Relaxed surfaces of SrSb2F12 (P-4m2)

Miller indices refer to the conventional cell with roughly a = 5.5 Å, c = 7.7 Å. A slab's termination, or an adsorbate's site, needn't be the most stable one. Unless it was free, the lattice is the bulk crystal's, which may come from another functional.

A (001) slab (24 F, 4 Sb and 2 Sr atoms), relaxed in r2SCAN+D3(BJ) with the first 12 atoms held:
30
Lattice="5.6281 0 0 0 5.6281 0 0 0 31.1795" pbc="T T F"
F 1.282 1.428 13.481
F 4.346 1.428 13.481
F 1.282 4.2 13.481
F 4.346 4.2 13.481
Sb 0 2.814 13.668
F 0 2.814 15.519
F 2.814 0 15.66
Sb 2.814 0 17.512
F 1.428 1.282 17.698
F 4.2 1.282 17.698
F 1.428 4.346 17.698
F 4.2 4.346 17.698
F 2.814 0 7.691
Sb 2.814 0 9.541
F 1.427 1.282 9.731
F 4.201 1.282 9.731
F 1.427 4.346 9.731
F 4.201 4.346 9.731
F 2.814 0 11.478
Sr 0 0 11.608
F 0 2.814 11.732
F 2.814 0 19.448
Sr 0 0 19.572
F 0 2.814 19.701
F 1.282 1.427 21.448
F 4.346 1.427 21.448
F 1.282 4.201 21.448
F 4.346 4.201 21.448
Sb 0 2.814 21.639
F 0 2.814 23.489

A (001) slab (36 F, 6 Sb and 3 Sr atoms), relaxed in r2SCAN+D3(BJ) with the first 17 atoms held:
45
Lattice="5.6281 0 0 0 5.6281 0 0 0 39.1398" pbc="T T F"
F 0 2.814 15.519
F 2.814 0 15.66
Sb 2.814 0 17.512
F 1.428 1.282 17.698
F 4.2 1.282 17.698
F 1.428 4.346 17.698
F 4.2 4.346 17.698
F 2.814 0 19.448
Sr 0 0 19.57
F 0 2.814 19.692
F 1.282 1.428 21.442
F 4.346 1.428 21.442
F 1.282 4.2 21.442
F 4.346 4.2 21.442
Sb 0 2.814 21.628
F 0 2.814 23.48
F 2.814 0 23.621
F 2.814 0 7.691
Sb 2.814 0 9.541
F 1.427 1.282 9.731
F 4.201 1.282 9.731
F 1.427 4.346 9.731
F 4.201 4.346 9.731
F 2.814 0 11.478
Sr 0 0 11.608
F 0 2.814 11.732
F 1.282 1.428 13.481
F 4.346 1.428 13.481
F 1.282 4.2 13.481
F 4.346 4.2 13.481
Sb 0 2.814 13.668
Sb 2.814 0 25.472
F 1.428 1.282 25.658
F 4.2 1.282 25.658
F 1.428 4.346 25.658
F 4.2 4.346 25.658
F 2.814 0 27.408
Sr 0 0 27.532
F 0 2.814 27.662
F 1.282 1.427 29.408
F 4.346 1.427 29.408
F 1.282 4.201 29.408
F 4.346 4.201 29.408
Sb 0 2.814 29.599
F 0 2.814 31.449
